BaAuZn3 (I4mm)

BaAuZn3 was modelled from BaAuIn3 (I4mm; itself a constructed crystal) by replacing In by Zn.

Method
Our DFT code relaxed the cell in r2SCAN, with our DFT code's soft PAW datasets, plane waves to 500 eV, Gaussian smearing of 0.1 eV. A copy was also relaxed with the hybrid HSE06 (our DFT code).

Computing times, on virtual CPUs of a shared AMD EPYC server
Method | k-points | One run
r2SCAN (our DFT code) | 8×8×8 | 53 s on 1 CPU
r2SCAN+rVV10 (our DFT code) | 8×8×8 | 29 s on 1 CPU
HSE06 (our DFT code) | 7×7×7 | 75 s on 4 CPUs
HISS (our DFT code) | 7×7×7 | 82 s on 4 CPUs
One run is the wall time to compute the 5-atom cell from scratch, at fixed geometry with those k-points, plus any analysis of its bands, orbitals and charges, which differs between methods.

The plasma energy is the unscreened one, from the bands' slopes on the Fermi surface, which was sampled on a fine grid of its own, and not on the k-mesh. It is not the plasmon's energy, which is shifted by transitions between bands. Among metals that have been measured, Drude fits to optical data mostly come within 10% of such values for simple and noble metals. They are up to about 40% lower for transition metals and their compounds, and lower still for strongly correlated ones. The mean over directions is a root mean square. Spin-orbit coupling can matter with Au: in tests on metals with 5d elements, it lowered the plasma energy by 5% typically and 17% at most. The product ρλ of resistivity and mean free path follows from the Fermi surface alone, which was sampled on a fine grid of its own, and not on the k-mesh. It assumes one mean free path λ for all electrons, and gives neither ρ nor λ by itself. The smaller it is, the less resistivity a thin film's or wire's surfaces add. As a guide to real films it is rough: among metals that have been measured, fits to resistivity against thickness match it for some, and are larger for most, at times tenfold. The mean over directions is a harmonic one, and can be far from the value in any one direction: here the values in the basal plane and along c differ by a factor of up to 1.9. Spin-orbit coupling can matter with Au: in tests on W and Pt, it raised ρλ by 10 to 25%. HSE06 tends to make a metal's bands too wide and its moments too large, so a GGA is often nearer to measurement.

Properties
Property | r2SCAN | HSE06
Formation energy (eV/atom) | −0.372 | −0.331
Volume per atom (Å³) | 22.17 | 23.07
Drude plasma energy (mean over directions), in eV | 4.55 | n/a
Resistivity times mean free path, ρλ (mean over directions), in 10⁻¹⁶ Ω m² | 15.6 | n/a

It has no band gap in r2SCAN. It has none in HSE06 or HISS either.

Stability
At 0 K, PBEsol in our DFT code finds an imaginary vibration in a supercell of 135 atoms, which may only come from too few k-points, though PBEsol in the program VASP finds no imaginary vibration at the zone centre.

Structure
The crystal is tetragonal, I4mm (No. 107), with a = 4.512 Å, c = 10.892 Å. Its sites are Zn 2a (0, 0, 0.3721), 4b (0, 1/2, 0.2547); Ba 2a (0, 0, 0.0030); Au 2a (0, 0, 0.6234).